Relaxed structures: Fm-3m LaSb(100) on P63/mmc Ti2AlN(10-10)

6 cells of LaSb(100) on 3 of Ti2AlN(10-10), with [011] along [1-210]; the film is strained by −1.9% and −3.5% in the plane and +0.6% along its normal. The learned potential PET-MAD placed the film on the substrate, for up to three pairs of terminations. DFT then relaxed up to 6 Å on each side of the interface, with the rest of the substrate held and the rest of the film rigid, and the same atoms of each slab alone.

The interface (30 Al, 24 La, 30 N, 24 Sb and 60 Ti atoms), relaxed in r2SCAN+rVV10:
168
Lattice="8.9254 0 0 0 13.6051 0 0 0 38.4" pbc="T T F"
Al 0.002 10.201 6.816
Al 2.977 10.201 6.816
Al 5.952 10.201 6.816
Ti 1.49 7.944 7.547
Ti 4.465 7.944 7.547
Ti 7.44 7.944 7.547
Ti 1.492 12.457 7.551
Ti 4.468 12.457 7.551
Ti 7.443 12.457 7.551
N 0.001 0.047 8.174
N 2.977 0.047 8.174
N 5.952 0.047 8.174
N 0.003 6.752 8.175
N 2.978 6.752 8.175
N 5.953 6.752 8.175
Ti 1.489 1.142 9.088
Ti 4.464 1.142 9.088
Ti 7.439 1.142 9.088
Ti 1.491 5.659 9.089
Ti 4.466 5.659 9.089
Ti 7.441 5.659 9.089
Al 1.488 10.204 9.196
Al 4.464 10.204 9.196
Al 7.439 10.204 9.196
Al 0.003 3.402 9.974
Al 2.978 3.402 9.974
Al 5.953 3.402 9.974
Ti 0.001 7.959 9.975
Ti 2.976 7.959 9.975
Ti 5.951 7.959 9.975
Ti 0 12.447 9.976
Ti 2.975 12.447 9.976
Ti 5.95 12.447 9.976
N 1.488 0.016 10.817
N 4.463 0.016 10.817
N 7.439 0.016 10.817
N 1.488 6.785 10.817
N 4.463 6.785 10.817
N 7.439 6.785 10.817
Ti 0.001 1.163 11.683
Ti 2.976 1.163 11.683
Ti 5.951 1.163 11.683
Ti 0.001 5.64 11.682
Ti 2.976 5.64 11.682
Ti 5.951 5.64 11.682
Al 0 10.204 11.682
Al 2.975 10.204 11.682
Al 5.95 10.204 11.682
Al 1.488 3.401 12.525
Al 4.463 3.401 12.525
Al 7.438 3.401 12.525
Ti 1.488 7.973 12.525
Ti 4.463 7.973 12.525
Ti 7.438 7.973 12.525
Ti 1.488 12.435 12.525
Ti 4.463 12.435 12.525
Ti 7.438 12.435 12.525
N 0 0 13.384
N 2.975 0 13.384
N 5.95 0 13.384
N 0 6.803 13.384
N 2.975 6.803 13.384
N 5.95 6.803 13.384
Al 1.488 10.203 14.231
Al 4.453 10.204 14.234
Al 7.448 10.204 14.234
Ti 1.488 1.163 14.273
Ti 4.46 1.151 14.251
Ti 7.441 1.151 14.252
Ti 1.488 5.639 14.273
Ti 4.46 5.651 14.251
Ti 7.441 5.651 14.251
Al 3.01 3.401 14.918
Al 5.95 3.401 14.916
Al 8.891 3.401 14.918
Ti 0.018 7.975 15.105
Ti 2.958 7.975 15.105
Ti 5.951 7.993 15.074
Ti 0.018 12.432 15.105
Ti 2.958 12.432 15.105
Ti 5.951 12.414 15.073
N 4.455 6.847 15.951
N 7.446 6.847 15.951
N 1.488 6.873 16.018
N 1.488 13.534 16.018
N 4.455 13.559 15.951
N 7.446 13.559 15.951
Ti 5.951 1.139 16.75
Ti 5.951 5.662 16.75
Ti 0.005 1.144 16.825
Ti 2.971 1.144 16.825
Ti 0.005 5.657 16.825
Ti 2.971 5.657 16.824
Al 3.01 10.203 16.756
Al 5.951 10.203 16.773
Al 8.892 10.203 16.756
Al 1.488 3.401 17.093
Al 4.532 3.401 17.22
Al 7.369 3.401 17.22
Ti 4.476 7.966 17.656
Ti 7.426 7.966 17.657
Ti 4.475 12.44 17.655
Ti 7.426 12.44 17.655
Ti 1.488 8.029 17.843
Ti 1.488 12.377 17.842
N 5.951 6.876 18.494
N 5.951 13.528 18.494
N 3.015 6.923 18.676
N 8.887 6.924 18.677
N 3.015 13.481 18.676
N 8.887 13.481 18.676
Ti 4.492 1.117 19.227
Ti 7.41 1.117 19.226
Al 0.033 3.399 19.242
Al 2.943 3.399 19.243
Ti 4.492 5.681 19.226
Ti 7.41 5.681 19.225
Ti 1.488 1.094 19.342
Ti 1.488 5.705 19.341
Al 5.951 3.4 19.545
Sb 1.491 10.2 20.203
Sb 5.954 10.198 21.381
La 3.612 8.039 21.559
La 8.295 8.039 21.557
La 3.612 12.358 21.56
La 8.294 12.359 21.559
Sb 5.952 1.043 21.719
Sb 5.952 5.748 21.718
Sb 1.49 1.036 22.053
La 3.666 3.396 22.083
La 8.24 3.396 22.083
Sb 1.49 5.755 22.053
Sb 3.719 7.964 24.93
Sb 8.189 7.965 24.93
La 5.954 10.196 24.906
Sb 3.719 12.427 24.93
Sb 8.189 12.427 24.93
La 1.492 1.093 25.145
La 5.954 1.088 25.073
La 1.492 5.693 25.145
La 5.954 5.699 25.073
La 1.492 10.196 25.135
Sb 3.74 3.393 25.201
Sb 8.168 3.393 25.201
Sb 1.489 1.126 28.338
Sb 5.952 1.126 28.338
Sb 1.489 5.661 28.338
Sb 5.952 5.661 28.338
Sb 1.489 10.196 28.338
Sb 5.952 10.196 28.338
La 3.724 3.393 28.353
La 8.187 3.393 28.353
La 3.724 7.928 28.353
La 8.187 7.928 28.353
La 3.724 12.463 28.353
La 8.187 12.463 28.353
La 1.495 1.132 31.514
La 5.957 1.132 31.514
La 1.495 5.667 31.514
La 5.957 5.667 31.514
La 1.495 10.202 31.514
La 5.957 10.202 31.514
Sb 3.723 3.399 31.669
Sb 8.186 3.399 31.669
Sb 3.723 7.934 31.669
Sb 8.186 7.934 31.669
Sb 3.723 12.469 31.669
Sb 8.186 12.469 31.669

The strained slab of Fm-3m LaSb(100) alone (24 La and 24 Sb atoms), relaxed in r2SCAN+rVV10:
48
Lattice="8.9254 0 0 0 13.6051 0 0 0 23.04" pbc="T T F"
Sb 1.494 1.129 6.566
Sb 5.957 1.129 6.566
Sb 1.494 5.664 6.566
Sb 5.957 5.664 6.566
Sb 1.494 10.199 6.566
Sb 5.957 10.199 6.566
La 3.725 3.395 6.669
La 8.188 3.395 6.669
La 3.725 7.931 6.669
La 8.188 7.931 6.669
La 3.725 12.465 6.669
La 8.188 12.466 6.669
La 1.494 1.122 9.856
La 5.957 1.122 9.856
Sb 3.725 3.389 9.888
Sb 8.188 3.389 9.888
La 1.494 5.657 9.856
La 5.957 5.657 9.856
Sb 3.725 7.924 9.888
Sb 8.188 7.924 9.888
La 1.494 10.192 9.856
La 5.957 10.192 9.856
Sb 3.725 12.46 9.888
Sb 8.188 12.46 9.888
Sb 1.494 1.112 13.15
Sb 5.957 1.112 13.15
La 3.729 3.379 13.165
La 8.192 3.379 13.165
Sb 1.494 5.647 13.15
Sb 5.957 5.647 13.15
La 3.729 7.914 13.165
La 8.192 7.914 13.165
Sb 1.494 10.182 13.15
Sb 5.957 10.182 13.15
La 3.729 12.449 13.165
La 8.192 12.449 13.165
La 1.5 1.119 16.326
La 5.963 1.119 16.326
La 1.5 5.654 16.326
La 5.963 5.654 16.326
La 1.5 10.189 16.326
La 5.963 10.189 16.326
Sb 3.729 3.385 16.481
Sb 8.191 3.385 16.481
Sb 3.729 7.92 16.481
Sb 8.191 7.92 16.481
Sb 3.729 12.455 16.481
Sb 8.191 12.455 16.481
